Relaxed point defects in LiNbO2 (P63/mmc)

Each is one defect in a periodic cell, named by the atoms that it adds and removes. Nearby atoms may have rearranged, and its site needn't be the most stable one. Unless it was free, the lattice is the bulk crystal's, which may come from another functional.

One interstitial Nb atom (Li24Nb25O48, charge +3, atomic moments summing to 1.8 μB), loosely relaxed in r2SCAN+rVV10:
97
Lattice="8.6912 5.0178 0 0 10.0357 0 0 0 10.3799" pbc="T T T"
Nb 1.486 2.432 0.003
Li 5.783 5.004 0.003
Li 7.102 7.405 0.006
Li 4.449 7.474 0.007
Li 3.062 9.93 0.016
Li 4.464 12.507 -0.001
Li 8.649 14.864 0.012
Li 0.096 6.7 0.371
O 2.964 3.339 1.236
O 8.681 8.333 1.244
O 1.447 5.829 1.298
O 4.377 5.813 1.271
O 7.281 5.796 1.269
O 0.036 8.267 1.301
O 2.953 8.315 1.291
O 5.83 8.32 1.269
O 1.477 10.717 1.266
O 4.382 10.826 1.264
O 7.331 10.849 1.269
O 5.816 13.342 1.273
Nb 0.027 1.604 2.626
Nb 1.48 4.14 2.638
Nb 4.388 4.138 2.615
Nb 2.938 6.64 2.63
Nb 5.828 6.639 2.613
Nb 1.487 9.128 2.642
Nb 4.388 9.149 2.618
Nb 7.266 9.151 2.624
Nb 2.936 11.645 2.618
Nb 5.831 11.66 2.615
Nb 7.271 14.164 2.625
Nb 0.032 6.637 2.726
O 2.931 3.288 3.942
O 4.384 5.8 3.947
O 5.829 8.311 3.947
O 4.377 10.826 3.944
O 5.818 13.333 3.95
O 0.03 3.284 3.951
O 1.503 5.789 3.991
O 7.272 5.804 3.951
O 0.028 8.331 3.99
O 2.941 8.31 3.959
O 1.483 10.819 3.951
O 7.248 10.806 3.981
Li 1.481 2.45 5.192
Li 0.026 4.942 5.213
Li 2.933 4.963 5.2
Li 5.818 4.97 5.194
Li 1.492 7.483 5.213
Li 4.381 7.472 5.193
Li 7.267 7.466 5.193
Li 0.02 9.986 5.197
Li 2.934 9.99 5.192
Li 5.821 9.98 5.191
Li 4.369 12.492 5.188
Li 7.25 12.503 5.209
O 0.023 1.615 6.437
O 1.477 4.125 6.432
O 4.363 4.129 6.432
O 0.023 6.641 6.422
O 2.928 6.639 6.431
O 5.818 6.63 6.436
O 1.475 9.149 6.43
O 4.374 9.148 6.43
O 7.265 9.135 6.426
O 2.923 11.657 6.437
O 5.81 11.653 6.426
O 7.262 14.171 6.433
Nb 1.474 5.816 7.747
Nb 7.256 10.817 7.748
Nb 0.015 3.294 7.752
Nb 2.924 3.3 7.764
Nb 4.367 5.803 7.77
Nb 7.252 5.794 7.769
Nb 0.018 8.312 7.755
Nb 2.93 8.312 7.755
Nb 5.811 8.303 7.765
Nb 1.474 10.808 7.756
Nb 4.381 10.814 7.763
Nb 5.811 13.329 7.758
O 0.012 6.633 9.049
O 4.365 4.123 9.118
O 1.457 4.208 9.13
O 5.811 6.629 9.117
O 8.673 6.6 9.148
O 2.927 6.651 9.11
O 1.48 9.149 9.111
O 4.376 9.14 9.112
O 7.255 9.13 9.103
O 5.817 11.652 9.11
O 7.255 14.157 9.114
O 2.975 11.613 9.152
Li 1.888 7.709 10.296
Li 8.539 9.716 10.315
Li 6.929 12.668 10.302
Li 2.984 5.093 10.373
Li 5.798 9.978 10.372

One interstitial Nb atom (Li24Nb25O48, charge +5), loosely relaxed in r2SCAN+rVV10:
97
Lattice="8.6912 5.0178 0 0 10.0357 0 0 0 10.3799" pbc="T T T"
Li 4.351 2.512 0.005
Li 0.002 5.008 0.005
Li 2.887 5.009 0.009
Li 4.334 7.536 0.007
Li 5.783 10.036 0.009
Nb 8.657 5.022 0.498
O 2.905 3.341 1.313
O 5.809 3.357 1.32
O 1.436 5.839 1.316
O 4.332 5.865 1.318
O 7.109 5.927 1.309
O 0 8.24 1.306
O 8.684 8.338 1.318
O 2.875 8.37 1.317
O 5.773 8.364 1.318
O 1.541 10.922 1.304
O 4.347 10.884 1.314
O 7.247 10.861 1.316
Nb 1.449 4.18 2.639
Nb 4.335 4.179 2.64
Nb 2.895 6.679 2.641
Nb 4.349 9.201 2.641
Nb 7.235 9.203 2.639
Nb 5.79 11.704 2.639
Nb 7.212 4.164 2.692
Nb 0 6.642 2.665
Nb 5.746 6.716 2.669
Nb 8.688 6.723 2.691
Nb 1.487 9.172 2.691
Nb 2.934 11.728 2.661
O 1.445 0.836 3.978
O 2.896 3.346 3.966
O 5.765 3.333 3.973
O 1.445 5.841 3.967
O 4.332 5.852 3.969
O 7.237 5.853 3.986
O 2.911 8.35 3.98
O 5.784 8.37 3.969
O 8.683 8.387 3.974
O 4.349 10.875 3.966
O 7.237 10.865 3.966
O 8.687 13.377 3.981
Li 1.457 2.545 5.239
Li 4.362 2.518 5.245
Li 0.002 5.001 5.245
Li 2.897 5.018 5.239
Li 5.765 5.006 5.242
Li 1.476 7.506 5.239
Li 4.332 7.536 5.247
Li 7.241 7.558 5.241
Li 2.934 10.024 5.238
Li 5.8 10.036 5.238
Li 7.218 12.521 5.24
Li 0.003 10.035 5.265
O 0.005 1.695 6.438
O 0.003 6.645 6.428
O 5.762 6.711 6.428
O 1.474 9.188 6.437
O 2.943 11.732 6.426
O 7.229 14.206 6.44
O 1.451 4.174 6.467
O 4.358 4.184 6.469
O 2.896 6.693 6.468
O 4.345 9.202 6.467
O 7.248 9.193 6.468
O 5.806 11.715 6.468
Nb 7.163 5.903 7.719
Nb 0.006 8.265 7.716
Nb 1.539 10.921 7.713
Nb 0.002 3.35 7.803
Nb 2.914 3.358 7.795
Nb 1.455 5.837 7.795
Nb 4.332 5.86 7.796
Nb 2.908 8.359 7.801
Nb 5.783 8.375 7.795
Nb 4.368 10.878 7.795
Nb 7.241 10.855 7.796
Nb 5.794 13.38 7.805
Li 0.023 10.034 8.915
O 1.45 4.181 9.141
O 4.349 4.18 9.142
O 0.005 6.686 9.126
O 2.903 6.69 9.139
O 5.793 6.694 9.126
O 4.351 9.198 9.139
O 7.247 9.201 9.141
O 2.905 11.71 9.124
O 5.797 11.71 9.142
O 0 1.647 9.236
O 7.274 4.201 9.237
O 1.443 9.205 9.224
Li 1.541 2.655 10.362
Li 5.593 5.039 10.374
Li 1.543 7.368 10.364
Li 7.143 7.696 10.368
Li 3.069 10.037 10.361
Li 7.162 12.368 10.37

One interstitial Nb atom (Li24Nb25O48, charge -1), loosely relaxed in r2SCAN+rVV10:
97
Lattice="8.6912 5.0178 0 0 10.0357 0 0 0 10.3799" pbc="T T T"
Li 5.772 5.044 0.023
Li 0.012 5.06 0.02
Li 1.406 7.528 0.023
Li 4.387 7.515 0.019
Li 7.221 7.488 0.024
Li 7.256 12.512 0.023
O 2.892 3.658 1.024
O 1.173 10.712 1.03
O 4.609 10.712 1.026
O 5.785 3.34 1.21
O 7.193 5.831 1.224
O 1.441 5.902 1.223
O 4.349 5.904 1.221
O 5.828 8.331 1.221
O 2.893 8.366 1.212
O 8.69 8.36 1.214
O 7.285 10.851 1.221
O 8.647 13.347 1.222
Nb 2.891 1.672 1.465
Nb 0.004 1.629 2.574
Nb 1.48 4.193 2.575
Nb 4.306 4.199 2.573
Nb 2.895 6.727 2.574
Nb 5.793 6.689 2.575
Nb 1.412 9.222 2.576
Nb 4.375 9.219 2.576
Nb 7.267 9.179 2.575
Nb 5.79 11.663 2.573
Nb 8.69 11.703 2.575
Nb 7.206 14.194 2.575
Nb 2.89 1.672 3.679
O 5.785 3.339 3.938
O 7.194 5.83 3.926
O 1.441 5.901 3.926
O 4.35 5.903 3.928
O 5.829 8.332 3.928
O 2.894 8.366 3.939
O 8.689 8.36 3.937
O 7.284 10.852 3.928
O 8.647 13.347 3.927
O 1.172 0.677 4.121
O 2.894 3.658 4.121
O 4.609 10.716 4.121
Li 0.014 5.047 5.126
Li 5.772 5.046 5.125
Li 1.41 7.527 5.126
Li 4.378 7.525 5.126
Li 7.222 7.495 5.126
Li 7.256 12.511 5.125
Li 8.568 4.948 5.183
Li 2.894 5.155 5.184
Li 5.908 9.967 5.185
Li 1.186 2.667 5.306
Li 2.903 9.733 5.307
Li 4.603 12.692 5.309
O 2.901 1.674 6.424
O 1.431 4.199 6.439
O 4.367 4.198 6.438
O 7.242 4.18 6.425
O 0.002 6.692 6.422
O 2.899 6.696 6.424
O 5.797 6.691 6.421
O 8.671 6.7 6.44
O 1.447 9.177 6.44
O 4.352 9.176 6.439
O 7.248 9.199 6.423
O 5.819 11.718 6.438
Nb 1.45 0.839 7.764
Nb 2.897 3.348 7.764
Nb 5.81 3.356 7.764
Nb 1.444 5.86 7.763
Nb 4.352 5.86 7.763
Nb 7.239 5.857 7.765
Nb 2.897 8.347 7.765
Nb 0 8.359 7.765
Nb 5.796 8.358 7.764
Nb 8.676 8.374 7.765
Nb 4.346 10.873 7.763
Nb 7.248 10.876 7.764
O 2.901 1.676 9.104
O 1.433 4.2 9.087
O 4.367 4.198 9.088
O 7.242 4.18 9.106
O 0.002 6.691 9.108
O 2.9 6.696 9.102
O 5.797 6.691 9.108
O 8.671 6.7 9.089
O 1.447 9.177 9.089
O 4.353 9.176 9.088
O 7.249 9.199 9.104
O 5.82 11.719 9.088
Li 1.179 2.675 10.228
Li 2.908 9.722 10.228
Li 4.606 12.692 10.219
Li 8.569 4.948 10.347
Li 2.892 5.156 10.343
Li 5.909 9.963 10.344

One interstitial Nb atom (Li24Nb25O48, charge -3), loosely relaxed in r2SCAN+rVV10:
97
Lattice="8.6912 5.0178 0 0 10.0357 0 0 0 10.3799" pbc="T T T"
Li 4.304 2.493 0.017
Li 1.4 2.659 0.042
Li 2.895 5.02 0.022
Li 5.789 5.008 0.021
Li 1.452 7.49 0.043
Li 4.357 7.498 0.037
Li 7.205 7.542 0.032
Li 2.996 9.918 0.041
Li 5.792 10.032 0.028
Li 8.679 10.063 0.04
Li 7.236 12.544 0.027
O 1.776 1.026 0.712
O 4.338 5.791 1.109
O 7.176 10.896 1.149
O 5.781 3.343 1.204
O 2.941 3.414 1.217
O 1.461 5.801 1.2
O 7.121 5.83 1.182
O 2.969 8.241 1.2
O 5.743 8.399 1.208
O 8.61 8.491 1.19
O 4.419 10.882 1.232
O 8.625 13.264 1.195
Nb 0.909 0.528 2.365
Nb 3.032 1.772 2.6
Nb 1.457 4.171 2.606
Nb 4.349 4.2 2.592
Nb 2.991 6.553 2.591
Nb 5.637 6.643 2.593
Nb 4.333 9.211 2.601
Nb 7.168 9.335 2.596
Nb 8.587 11.598 2.601
Nb 5.792 11.721 2.594
Nb 7.192 14.176 2.589
Nb 8.116 7.076 2.714
Nb 1.491 8.508 2.755
O 5.774 3.342 3.976
O 2.95 3.414 3.988
O 1.463 5.816 3.996
O 7.106 5.794 4.044
O 5.766 8.394 3.981
O 4.424 10.881 3.967
O 7.18 10.893 4.039
O 4.331 5.801 4.068
O 3.039 8.287 4.07
O 8.68 8.51 4.076
O 8.562 13.286 4.057
O 1.715 11.005 4.217
Li 1.467 2.557 5.145
Li 0.056 0.033 5.16
Li 4.341 2.514 5.162
Li 2.894 5.013 5.164
Li 5.774 4.992 5.169
Li 0.008 5.054 5.173
Li 1.459 7.428 5.241
Li 4.388 7.503 5.176
Li 7.178 7.576 5.231
Li 2.966 10.021 5.155
Li 5.792 10.033 5.162
Li 7.204 12.542 5.174
O 0.003 1.684 6.441
O 4.37 4.193 6.446
O 0.016 6.682 6.449
O 5.801 6.708 6.449
O 1.461 9.192 6.442
O 4.366 9.207 6.449
O 5.816 11.72 6.442
O 1.466 4.196 6.452
O 2.907 6.69 6.456
O 7.246 9.208 6.452
O 2.945 11.735 6.458
O 7.25 14.219 6.452
Nb 1.472 0.851 7.771
Nb 0.008 3.349 7.777
Nb 2.922 3.358 7.767
Nb 1.461 5.859 7.792
Nb 4.358 5.864 7.785
Nb 7.252 5.865 7.774
Nb 0.014 8.363 7.775
Nb 2.904 8.37 7.778
Nb 5.803 8.375 7.789
Nb 4.369 10.887 7.768
Nb 7.255 10.878 7.786
Nb 5.81 13.389 7.784
O 2.968 11.748 9.034
O 1.465 4.181 9.115
O 4.363 4.186 9.111
O 0.012 6.691 9.121
O 2.907 6.698 9.115
O 5.806 6.701 9.117
O 8.687 6.703 9.096
O 1.457 9.188 9.097
O 4.355 9.212 9.116
O 7.253 9.204 9.117
O 5.808 11.718 9.116
O 7.264 14.226 9.116
Li 0.03 10.051 10.249

One interstitial Nb atom (Li24Nb25O48, charge +2, atomic moments summing to 2.7 μB), loosely relaxed in r2SCAN+rVV10:
97
Lattice="8.6912 5.0178 0 0 10.0357 0 0 0 10.3799" pbc="T T T"
Li 3.002 5.095 0.021
Li 7.057 7.238 0.001
Li 4.395 7.486 -0.001
Li 3.049 9.956 0.008
Li 4.492 12.503 0.001
Li 0.397 6.033 0.126
Li 8.142 9.393 0.062
O 7.392 10.786 1.227
O 0.022 3.275 1.332
O 3.015 3.334 1.284
O 4.419 5.81 1.283
O 7.313 5.79 1.275
O 0.095 8.261 1.258
O 2.984 8.313 1.281
O 5.881 8.311 1.269
O 1.515 10.762 1.271
O 4.414 10.822 1.255
O 5.866 13.328 1.254
O 1.583 5.802 1.359
Nb 4.433 4.133 2.624
Nb 5.866 6.633 2.623
Nb 1.521 9.135 2.625
Nb 4.424 9.149 2.613
Nb 2.978 11.651 2.623
Nb 5.876 11.651 2.591
Nb 7.316 14.152 2.605
Nb 0.063 1.595 2.65
Nb 1.532 4.127 2.668
Nb 0.083 6.632 2.664
Nb 2.993 6.64 2.653
Nb 7.306 9.146 2.655
O 4.421 10.825 3.94
O 5.868 13.319 3.937
O 0.068 3.281 3.983
O 2.98 3.284 3.967
O 1.532 5.797 3.997
O 4.431 5.797 3.966
O 7.306 5.785 3.958
O 0.064 8.315 3.958
O 2.972 8.321 3.961
O 5.855 8.312 3.959
O 1.523 10.81 3.958
O 7.295 10.825 3.961
Li 1.486 2.467 5.223
Li 0.031 4.968 5.217
Li 2.936 4.968 5.227
Li 5.822 4.981 5.198
Li 1.481 7.487 5.205
Li 4.376 7.485 5.199
Li 7.276 7.488 5.206
Li 0.032 9.999 5.196
Li 2.92 9.991 5.195
Li 5.818 10.002 5.182
Li 4.372 12.513 5.199
Li 7.259 12.51 5.186
O 0.002 1.65 6.443
O 4.326 4.157 6.445
O 5.774 6.642 6.421
O 2.889 6.657 6.435
O 1.451 9.189 6.415
O 4.339 9.162 6.405
O 7.237 9.163 6.41
O 2.892 11.691 6.446
O 5.783 11.686 6.403
O 8.688 11.691 6.401
O 7.222 14.2 6.411
O 1.449 4.142 6.477
Nb 5.766 8.317 7.736
Nb 4.359 10.828 7.74
Nb 7.224 10.854 7.727
Nb 8.677 13.38 7.729
Nb 2.883 3.302 7.823
Nb 4.321 5.819 7.78
Nb 7.214 5.819 7.752
Nb 1.424 5.856 7.762
Nb 2.89 8.34 7.755
Nb 8.665 8.341 7.779
Nb 1.449 10.849 7.778
Nb 5.778 13.353 7.759
O 8.637 11.77 9.031
O 4.339 4.142 9.141
O 5.763 6.645 9.106
O 8.574 6.621 9.134
O 2.869 6.693 9.131
O 1.444 9.195 9.107
O 4.352 9.156 9.096
O 7.155 9.151 9.054
O 3.03 11.583 9.132
O 5.807 11.668 9.096
O 7.228 14.188 9.098
O 1.267 4.371 9.249
Nb 1.506 2.479 10.321
Li 5.723 10.004 10.334
Li 7.178 12.582 10.322
Li 5.772 4.932 10.374
Li 1.711 7.809 10.363
Li 8.64 14.905 10.367

One interstitial Nb atom (Li24Nb25O48, charge +4, atomic moments summing to 0.9 μB), loosely relaxed in r2SCAN+rVV10:
97
Lattice="8.6912 5.0178 0 0 10.0357 0 0 0 10.3799" pbc="T T T"
Li 5.78 5.003 0.003
Li 2.993 5.111 0.002
Li 7.088 7.405 0.004
Li 4.452 7.472 0.006
Li 3.083 9.899 0.018
Li 4.483 12.505 0.006
Li 8.633 14.844 0.002
Li 0.105 6.717 0.37
O 0.006 3.304 1.201
O 2.96 3.324 1.212
O 1.485 10.758 1.225
O 1.454 5.837 1.293
O 4.381 5.815 1.272
O 7.283 5.799 1.268
O 0.044 8.277 1.301
O 2.958 8.321 1.289
O 5.833 8.323 1.269
O 4.389 10.829 1.265
O 7.337 10.855 1.268
O 5.823 13.346 1.276
Nb 0.03 1.613 2.619
Nb 1.487 4.143 2.626
Nb 4.391 4.141 2.61
Nb 2.941 6.646 2.627
Nb 5.831 6.641 2.61
Nb 1.494 9.139 2.63
Nb 4.395 9.151 2.616
Nb 7.275 9.158 2.615
Nb 2.947 11.654 2.616
Nb 5.839 11.664 2.613
Nb 7.276 14.17 2.622
Nb 0.039 6.645 2.724
O 0.038 3.289 3.94
O 2.934 3.294 3.935
O 4.386 5.803 3.941
O 7.276 5.809 3.942
O 5.839 8.314 3.938
O 1.488 10.826 3.94
O 4.382 10.83 3.938
O 5.822 13.337 3.942
O 1.507 5.79 3.983
O 0.037 8.344 3.982
O 2.943 8.32 3.951
O 7.256 10.809 3.973
Li 1.48 2.451 5.193
Li 0.027 4.944 5.21
Li 2.93 4.963 5.198
Li 5.818 4.97 5.194
Li 1.492 7.483 5.214
Li 4.38 7.47 5.193
Li 7.265 7.468 5.192
Li 0.024 9.984 5.199
Li 2.931 9.988 5.193
Li 5.821 9.981 5.19
Li 4.371 12.492 5.19
Li 7.251 12.505 5.209
O 0.02 1.609 6.445
O 1.471 4.118 6.443
O 4.36 4.125 6.44
O 0.021 6.632 6.43
O 2.919 6.628 6.439
O 5.814 6.626 6.442
O 1.471 9.148 6.438
O 4.366 9.146 6.436
O 7.262 9.131 6.431
O 2.917 11.652 6.448
O 5.802 11.652 6.432
O 7.26 14.169 6.439
Nb 7.248 10.813 7.749
Nb 0.004 3.286 7.757
Nb 2.92 3.293 7.771
Nb 1.466 5.807 7.76
Nb 4.363 5.797 7.773
Nb 7.248 5.791 7.775
Nb 0.017 8.306 7.759
Nb 2.922 8.305 7.759
Nb 5.805 8.3 7.765
Nb 1.468 10.805 7.769
Nb 4.377 10.808 7.771
Nb 5.809 13.326 7.761
O 4.363 4.121 9.118
O 0.004 6.623 9.051
O 2.921 6.644 9.111
O 5.804 6.625 9.113
O 1.476 9.144 9.116
O 4.373 9.134 9.111
O 7.246 9.126 9.102
O 5.814 11.648 9.109
O 7.252 14.152 9.113
O 1.453 4.167 9.172
O 8.674 6.608 9.173
O 2.964 11.623 9.193
Li 1.892 7.703 10.302
Li 8.497 9.751 10.321
Li 6.926 12.66 10.302
Nb 1.488 2.428 10.378
Li 5.793 9.976 10.371

One interstitial Nb atom (Li24Nb25O48, charge -2, atomic moments summing to 0.9 μB), loosely relaxed in r2SCAN+rVV10:
97
Lattice="8.6912 5.0178 0 0 10.0357 0 0 0 10.3799" pbc="T T T"
Li 1.347 2.717 0.003
Li 2.883 4.999 0.015
Li 5.76 4.997 0.025
Li 7.18 7.552 0.011
Li 3.023 9.883 0.03
Li 5.804 10.039 0.027
Li 8.658 10.141 0.021
Li 4.253 12.485 0.005
Li 7.209 12.599 0.013
Li 1.487 7.546 0.068
Li 4.373 7.478 0.051
O 1.863 1.101 0.619
O 4.272 5.755 1.15
O 5.776 3.349 1.227
O 2.878 3.371 1.245
O 7.136 5.832 1.151
O 5.803 8.35 1.245
O 8.569 8.613 1.172
O 7.252 11.045 1.171
O 1.434 5.843 1.268
O 2.978 8.257 1.281
O 0.095 8.502 1.315
O 4.441 10.826 1.251
Nb 0.673 0.687 2.106
Nb 2.952 11.616 2.525
Nb 1.397 4.137 2.596
Nb 4.289 4.124 2.599
Nb 7.174 4.171 2.643
Nb 5.601 6.533 2.608
Nb 2.925 6.559 2.632
Nb 0.002 6.744 2.627
Nb 4.428 9.123 2.642
Nb 7.218 9.501 2.611
Nb 5.809 11.767 2.608
Nb 7.96 7.234 2.713
Nb 1.711 8.875 2.868
O 2.838 3.262 3.914
O 5.734 3.335 4.002
O 1.443 5.801 3.961
O 5.915 8.336 3.953
O 1.644 10.682 4.021
O 4.406 10.851 3.956
O 7.233 11.009 4.044
O 4.266 5.718 4.061
O 7.074 5.814 4.078
O 8.675 8.587 4.114
O 8.663 13.319 4.065
O 3.154 8.187 4.153
Li 1.43 2.397 5.073
Li 8.689 5.016 5.12
Li 4.327 12.506 5.148
Li 2.859 4.956 5.182
Li 5.749 4.976 5.191
Li 0.012 5.088 5.217
Li 4.457 7.443 5.224
Li 1.482 7.454 5.247
Li 3.012 9.987 5.192
Li 5.821 10.037 5.177
Li 7.241 12.581 5.198
Li 7.212 7.554 5.276
O 0.012 1.669 6.422
O 1.459 4.201 6.45
O 4.358 4.185 6.436
O 1.472 9.184 6.444
O 4.385 9.186 6.449
O 2.921 11.705 6.403
O 5.823 11.708 6.434
O 7.253 14.213 6.445
O 0.024 6.683 6.459
O 2.907 6.674 6.471
O 5.798 6.694 6.46
O 7.247 9.209 6.459
Nb 2.916 3.351 7.747
Nb 0.011 3.347 7.773
Nb 4.355 5.849 7.796
Nb 1.466 5.858 7.804
Nb 7.25 5.852 7.77
Nb 0.015 8.358 7.771
Nb 2.914 8.357 7.783
Nb 5.81 8.366 7.798
Nb 1.475 10.879 7.762
Nb 4.376 10.875 7.751
Nb 7.253 10.876 7.792
Nb 5.806 13.379 7.776
O 2.976 11.741 9.001
O 1.467 4.181 9.114
O 4.354 4.163 9.111
O 0.015 6.709 9.137
O 2.911 6.693 9.14
O 5.807 6.687 9.125
O 8.689 6.695 9.091
O 1.467 9.184 9.099
O 4.362 9.205 9.121
O 7.254 9.204 9.126
O 5.8 11.713 9.115
O 7.257 14.21 9.115
Li 8.673 14.99 10.134

One interstitial Nb atom (Li24Nb25O48, charge -4, atomic moments summing to 0.9 μB), loosely relaxed in r2SCAN+rVV10:
97
Lattice="8.6912 5.0178 0 0 10.0357 0 0 0 10.3799" pbc="T T T"
Li 4.295 2.479 0.039
Li 2.885 5.008 0.036
Li 5.787 4.997 0.029
Li 4.372 7.484 0.049
Li 7.205 7.546 0.049
Li 5.787 10.03 0.046
Li 8.673 10.088 0.047
Li 7.236 12.559 0.038
Li 1.38 2.672 0.063
Li 1.453 7.492 0.065
Li 2.998 9.902 0.069
O 1.741 1.014 0.664
O 4.335 5.774 1.096
O 7.18 10.921 1.118
O 5.781 3.344 1.202
O 2.927 3.391 1.214
O 1.454 5.799 1.195
O 7.12 5.827 1.163
O 2.993 8.226 1.178
O 5.753 8.383 1.204
O 8.606 8.527 1.167
O 4.408 10.875 1.227
O 8.636 13.293 1.185
Nb 0.88 0.552 2.342
Nb 1.433 4.164 2.609
Nb 4.335 4.192 2.59
Nb 2.983 6.541 2.592
Nb 5.64 6.615 2.597
Nb 4.344 9.183 2.614
Nb 7.162 9.379 2.599
Nb 8.589 11.634 2.604
Nb 5.801 11.72 2.595
Nb 3.02 11.772 2.613
Nb 7.198 14.189 2.598
Nb 8.097 7.111 2.684
Nb 1.542 8.545 2.739
O 5.771 3.343 3.988
O 2.938 3.397 3.992
O 1.453 5.81 3.997
O 5.78 8.378 3.994
O 4.425 10.875 3.983
O 4.324 5.785 4.083
O 7.1 5.805 4.056
O 3.062 8.272 4.115
O 8.676 8.522 4.101
O 7.186 10.916 4.074
O 8.576 13.296 4.068
O 1.714 10.984 4.222
Li 4.339 2.507 5.146
Li 1.459 2.554 5.127
Li 2.978 10.009 5.144
Li 0.076 10.078 5.123
Li 2.881 5.005 5.153
Li 5.775 4.988 5.162
Li 0.001 5.07 5.165
Li 1.462 7.439 5.208
Li 4.409 7.487 5.171
Li 7.189 7.573 5.205
Li 5.792 10.028 5.153
Li 7.206 12.555 5.168
O 0.006 1.681 6.44
O 4.367 4.19 6.446
O 1.463 9.196 6.443
O 5.815 11.72 6.446
O 7.253 14.222 6.449
O 1.464 4.194 6.451
O 0.019 6.686 6.452
O 2.906 6.687 6.457
O 5.802 6.705 6.452
O 4.372 9.204 6.455
O 7.246 9.207 6.455
O 2.942 11.73 6.452
Nb 1.475 0.851 7.772
Nb 0.012 3.351 7.776
Nb 2.919 3.358 7.768
Nb 5.811 3.356 7.784
Nb 1.462 5.857 7.791
Nb 4.357 5.861 7.787
Nb 7.252 5.863 7.772
Nb 0.015 8.367 7.772
Nb 2.908 8.368 7.778
Nb 5.805 8.373 7.791
Nb 4.371 10.886 7.771
Nb 7.256 10.877 7.787
O 2.967 11.747 9.043
O 1.464 4.185 9.114
O 4.36 4.182 9.113
O 0.016 6.699 9.119
O 2.906 6.696 9.117
O 5.808 6.699 9.117
O 8.683 6.705 9.091
O 1.46 9.186 9.092
O 4.359 9.21 9.117
O 7.254 9.204 9.118
O 5.807 11.719 9.117
O 7.266 14.228 9.114
Li 0.036 10.054 10.258

One interstitial O atom (Li24Nb24O49, charge -2), loosely relaxed in r2SCAN+rVV10:
97
Lattice="8.6912 5.0178 0 0 10.0357 0 0 0 10.3799" pbc="T T T"
Li 1.377 2.546 0.009
Li 0.014 5.023 0.046
Li 8.615 4.977 0.001
Li 2.9 5.084 0.004
Li 1.433 7.535 0.049
Li 4.355 7.545 0.046
Li 7.242 7.51 0.047
Li 2.85 9.972 0.011
Li 5.845 10.003 0.001
Li 4.373 12.551 0.013
Li 5.769 5.016 0.052
Li 7.229 12.526 0.05
O 2.858 1.665 0.59
O 5.794 3.346 1.267
O 2.908 3.754 1.314
O 7.181 5.85 1.285
O 1.426 5.901 1.283
O 4.365 5.908 1.285
O 5.822 8.325 1.281
O 2.894 8.36 1.261
O 8.685 8.365 1.262
O 1.069 10.644 1.305
O 4.696 10.682 1.309
O 7.295 10.865 1.284
O 8.652 13.329 1.285
Nb 2.902 11.709 2.42
Nb 1.451 4.214 2.63
Nb 4.347 4.22 2.636
Nb 7.226 4.172 2.636
Nb 0.003 6.689 2.646
Nb 2.893 6.712 2.634
Nb 5.794 6.692 2.645
Nb 8.665 6.669 2.629
Nb 1.417 9.179 2.632
Nb 4.377 9.188 2.629
Nb 7.257 9.19 2.632
Nb 5.825 11.686 2.637
O 2.896 3.351 3.943
O 1.452 10.873 3.936
O 4.35 10.868 3.946
O 0 3.344 3.977
O 5.792 3.344 3.983
O 7.228 5.848 4.001
O 1.448 5.87 4.002
O 4.345 5.878 4.003
O 2.899 8.366 3.979
O 5.809 8.355 4.002
O 7.262 10.86 4.005
O 8.674 13.369 4.005
Li 1.479 2.492 5.1
Li 4.316 2.491 5.102
Li 2.9 10.07 5.101
Li 0.003 5.012 5.183
Li 2.896 5.028 5.164
Li 5.794 5.017 5.184
Li 8.684 5.014 5.165
Li 1.452 7.529 5.184
Li 4.345 7.533 5.183
Li 7.248 7.528 5.182
Li 5.803 10.03 5.162
Li 7.241 12.543 5.185
O 2.898 1.673 6.331
O 1.436 4.207 6.411
O 4.361 4.209 6.41
O 0.002 6.69 6.444
O 2.9 6.694 6.441
O 5.797 6.69 6.442
O 8.663 6.688 6.411
O 1.433 9.175 6.411
O 4.364 9.173 6.411
O 7.248 9.197 6.439
O 5.827 11.707 6.41
O 7.24 14.214 6.441
Nb 1.438 0.829 7.698
Nb 2.901 3.359 7.696
Nb 4.358 10.869 7.694
Nb 0 3.344 7.763
Nb 5.792 3.345 7.764
Nb 1.449 5.863 7.78
Nb 4.35 5.862 7.78
Nb 7.233 5.851 7.78
Nb 2.895 8.364 7.764
Nb 5.804 8.355 7.78
Nb 7.25 10.868 7.78
Nb 8.685 13.377 7.781
O 2.905 11.71 8.816
O 0.017 1.669 9.093
O 1.462 4.168 9.093
O 4.337 4.169 9.094
O 0.002 6.689 9.137
O 2.901 6.698 9.126
O 5.797 6.69 9.138
O 1.454 9.214 9.094
O 4.343 9.216 9.09
O 7.252 9.194 9.127
O 5.78 11.704 9.092
O 7.236 14.212 9.127
